Relaxed structures: P63mc PbI2(0001) [4H polytype] on R-3m CsICl2(12-32)

8 cells of PbI2(0001) on 2 of CsICl2(12-32), with [11-20] along [10-1-2]; the film is strained by +0.6% and −2.4% in the plane and +1.0% along its normal. The learned potential PET-MAD placed the film on the substrate, for up to three pairs of terminations. DFT then relaxed up to 6 Å on each side of the interface, with the rest of the substrate held and the rest of the film rigid, and the same atoms of each slab alone.

The interface (40 Cl, 20 Cs, 84 I and 32 Pb atoms), relaxed in r2SCAN+rVV10:
176
Lattice="-2.4612 8.5779 0 -14.0945 -8.5779 0 0 0 60.48" pbc="T T F"
Cl -8.747 -3.792 6.77
Cl -2.93 4.786 6.77
I -10.09 -1.761 7.492
I -4.274 6.817 7.492
Cs -14.234 -1.807 7.855
Cs -5.956 -1.807 7.855
Cl -11.431 0.281 8.315
Cl -3.153 0.281 8.315
Cl -13.28 -7.399 8.7
Cl -7.463 1.179 8.7
I -14.607 -5.406 9.534
I -8.79 3.172 9.534
Cs -10.421 -5.397 9.644
Cs -4.604 3.181 9.644
Cl -7.644 -3.369 10.42
Cl -1.827 5.209 10.42
Cl -12.277 -2.513 10.757
Cl -6.461 6.065 10.757
Cs -9.417 -0.416 11.502
Cs -1.139 -0.416 11.502
I -13.538 -0.435 11.577
I -5.26 -0.435 11.577
Cl -12.333 -6.939 12.371
Cl -6.516 1.639 12.371
Cl -11.158 2.466 12.694
Cl -2.88 2.466 12.694
Cs -14.095 -4.044 13.501
I -9.956 -4.044 13.501
Cs -8.278 4.534 13.501
I -4.139 4.534 13.501
Cl -11.214 -1.976 14.307
Cl -5.397 6.602 14.307
Cl -15.856 -1.149 14.63
Cl -7.579 -1.149 14.63
Cs -12.976 0.919 15.437
I -8.837 0.919 15.437
Cs -4.698 0.919 15.437
I -0.559 0.919 15.437
Cl -10.096 2.987 16.244
Cl -1.818 2.987 16.244
Cl -12.277 -4.764 16.567
Cl -6.46 3.814 16.567
I -13.535 -2.696 17.374
Cs -9.396 -2.696 17.374
I -5.257 -2.696 17.374
Cs -3.58 5.882 17.374
Cl -14.794 -0.628 18.181
Cl -6.516 -0.628 18.181
Cl -11.158 0.199 18.503
Cl -2.88 0.199 18.503
Cs -14.094 -6.311 19.31
I -12.417 2.267 19.31
Cs -8.278 2.267 19.31
I -4.139 2.267 19.31
Cl -11.214 -4.243 20.117
Cl -5.397 4.335 20.117
Cl -1.701 5.167 20.437
Cl -7.555 -3.433 20.465
I -2.992 7.226 21.226
I -8.822 -1.36 21.251
Cs -4.701 -1.385 21.344
Cs -12.95 -1.372 21.376
Cl -10.088 0.707 22.049
Cl -1.816 0.702 22.016
Cl -6.488 1.603 22.341
Cl -12.327 -6.994 22.37
Cs -3.6 3.652 23.057
Cs -9.489 -4.988 23.172
I -13.613 -4.973 23.34
I -7.809 3.594 23.324
Cl -14.923 -2.998 24.251
Cl -6.695 -3.041 24.252
Cl -10.881 -2.103 24.501
Cl -5.216 6.383 24.458
Cs -16.521 -0.018 25.006
Cs -8.111 0.013 25.012
I -4.015 -0.03 25.078
I -12.279 -0.049 25.208
Cl -5.125 2.154 25.697
Cl -11.219 -6.611 25.835
I -13.368 -4.969 28.43
I -5.622 -2.833 28.439
I -10.063 -1.77 28.492
I -14.609 -0.772 28.501
I -11.189 2.49 28.519
I -3.66 4.684 28.478
I -2.362 0.37 28.576
I -6.983 1.372 28.625
Pb -11.396 -6.754 30.275
Pb -8.122 -3.554 30.372
Pb -12.619 -2.505 30.386
Pb -4.961 -0.37 30.438
Pb -1.732 2.919 30.403
Pb -6.182 3.97 30.377
Pb -9.44 0.699 30.528
Pb -2.965 7.145 30.47
I -10.692 -4.281 32.239
I -13.866 -7.429 32.263
I -15.092 -3.184 32.339
I -12.068 0.026 32.298
I -4.282 2.186 32.286
I -8.695 3.268 32.315
I -5.526 6.434 32.336
I -7.435 -1.077 32.351
I -13.212 -4.951 35.628
I -5.55 -2.806 35.628
I -9.996 -1.734 35.628
I -14.443 -0.662 35.628
I -2.334 0.41 35.628
I -6.78 1.483 35.628
I -11.227 2.555 35.628
I -3.564 4.699 35.628
Pb -13.898 -7.464 37.534
Pb -10.682 -4.248 37.534
Pb -15.128 -3.176 37.534
Pb -7.466 -1.031 37.534
Pb -11.912 0.041 37.534
Pb -4.25 2.186 37.534
Pb -8.696 3.258 37.534
Pb -5.48 6.475 37.534
I -11.36 -6.761 39.441
I -8.144 -3.544 39.441
I -12.591 -2.472 39.441
I -4.928 -0.328 39.441
I -9.375 0.745 39.441
I -1.712 2.889 39.441
I -6.159 3.961 39.441
I -2.943 7.178 39.441
I -13.268 -4.971 42.755
I -5.605 -2.827 42.755
I -10.052 -1.755 42.755
I -14.498 -0.682 42.755
I -2.389 0.39 42.755
I -6.836 1.462 42.755
I -11.282 2.534 42.755
I -3.62 4.679 42.755
Pb -11.355 -6.745 44.659
Pb -8.139 -3.528 44.659
Pb -12.585 -2.456 44.659
Pb -4.923 -0.311 44.659
Pb -9.369 0.761 44.659
Pb -1.707 2.906 44.659
Pb -6.153 3.978 44.659
Pb -2.937 7.195 44.659
I -13.893 -7.451 46.564
I -10.677 -4.234 46.564
I -15.123 -3.162 46.564
I -7.461 -1.018 46.564
I -11.907 0.054 46.564
I -4.245 2.199 46.564
I -8.691 3.271 46.564
I -5.475 6.488 46.564
I -13.199 -4.941 49.895
I -5.537 -2.797 49.895
I -9.983 -1.725 49.895
I -14.43 -0.652 49.895
I -2.321 0.42 49.895
I -6.767 1.492 49.895
I -11.214 2.564 49.895
I -3.551 4.709 49.895
Pb -13.896 -7.47 51.79
Pb -10.681 -4.253 51.79
Pb -15.127 -3.181 51.79
Pb -7.465 -1.036 51.79
Pb -11.911 0.036 51.79
Pb -4.249 2.18 51.79
Pb -8.695 3.253 51.79
Pb -5.479 6.469 51.79
I -11.359 -6.762 53.694
I -8.143 -3.546 53.694
I -12.59 -2.473 53.694
I -4.927 -0.329 53.694
I -9.374 0.743 53.694
I -1.711 2.888 53.694
I -6.158 3.96 53.694
I -2.942 7.177 53.694

The strained slab of P63mc PbI2(0001) [4H polytype] alone (64 I and 32 Pb atoms), relaxed in r2SCAN+rVV10:
96
Lattice="-2.4612 8.5779 0 -14.0945 -8.5779 0 0 0 38.4" pbc="T T F"
I -13.339 -5.026 6.594
I -5.681 -2.881 6.595
I -10.126 -1.804 6.593
I -14.574 -0.735 6.593
I -2.463 0.337 6.592
I -6.909 1.412 6.598
I -11.355 2.485 6.593
I -3.695 4.627 6.593
Pb -11.42 -6.795 8.501
Pb -8.206 -3.575 8.499
Pb -12.651 -2.504 8.5
Pb -4.992 -0.361 8.498
Pb -9.437 0.712 8.501
Pb -1.773 2.857 8.499
Pb -6.219 3.931 8.502
Pb -3.004 7.145 8.502
I -13.948 -7.492 10.405
I -10.73 -4.277 10.403
I -15.18 -3.207 10.402
I -7.519 -1.059 10.403
I -11.964 0.013 10.404
I -4.3 2.156 10.4
I -8.749 3.229 10.4
I -5.534 6.45 10.402
I -13.241 -4.962 13.742
I -5.578 -2.817 13.742
I -10.025 -1.745 13.742
I -14.471 -0.673 13.742
I -2.362 0.399 13.742
I -6.809 1.471 13.742
I -11.255 2.544 13.742
I -3.593 4.688 13.742
Pb -13.926 -7.476 15.648
Pb -10.71 -4.259 15.648
Pb -15.157 -3.187 15.648
Pb -7.494 -1.042 15.648
Pb -11.941 0.03 15.648
Pb -4.278 2.175 15.648
Pb -8.725 3.247 15.648
Pb -5.509 6.463 15.648
I -11.389 -6.772 17.555
I -8.173 -3.555 17.555
I -12.62 -2.483 17.555
I -4.957 -0.339 17.555
I -9.404 0.733 17.555
I -1.741 2.878 17.555
I -6.188 3.95 17.555
I -2.972 7.167 17.555
I -13.296 -4.982 20.868
I -5.634 -2.838 20.868
I -10.08 -1.766 20.868
I -14.527 -0.693 20.868
I -2.418 0.379 20.868
I -6.864 1.451 20.868
I -11.311 2.523 20.868
I -3.648 4.668 20.868
Pb -11.383 -6.756 22.773
Pb -8.167 -3.539 22.773
Pb -12.614 -2.467 22.773
Pb -4.951 -0.322 22.773
Pb -9.398 0.75 22.773
Pb -1.735 2.894 22.773
Pb -6.182 3.967 22.773
Pb -2.966 7.184 22.773
I -13.921 -7.462 24.677
I -10.705 -4.245 24.677
I -15.152 -3.173 24.677
I -7.489 -1.029 24.677
I -11.936 0.043 24.677
I -4.273 2.188 24.677
I -8.72 3.26 24.677
I -5.504 6.477 24.677
I -13.228 -4.952 28.008
I -5.565 -2.808 28.008
I -10.012 -1.736 28.008
I -14.458 -0.664 28.008
I -2.349 0.409 28.008
I -6.796 1.481 28.008
I -11.242 2.553 28.008
I -3.58 4.698 28.008
Pb -13.925 -7.481 29.904
Pb -10.709 -4.264 29.904
Pb -15.156 -3.192 29.904
Pb -7.493 -1.048 29.904
Pb -11.94 0.025 29.904
Pb -4.277 2.169 29.904
Pb -8.724 3.241 29.904
Pb -5.508 6.458 29.904
I -11.388 -6.773 31.808
I -8.172 -3.557 31.808
I -12.618 -2.484 31.808
I -4.956 -0.34 31.808
I -9.402 0.732 31.808
I -1.74 2.877 31.808
I -6.186 3.949 31.808
I -2.97 7.166 31.808
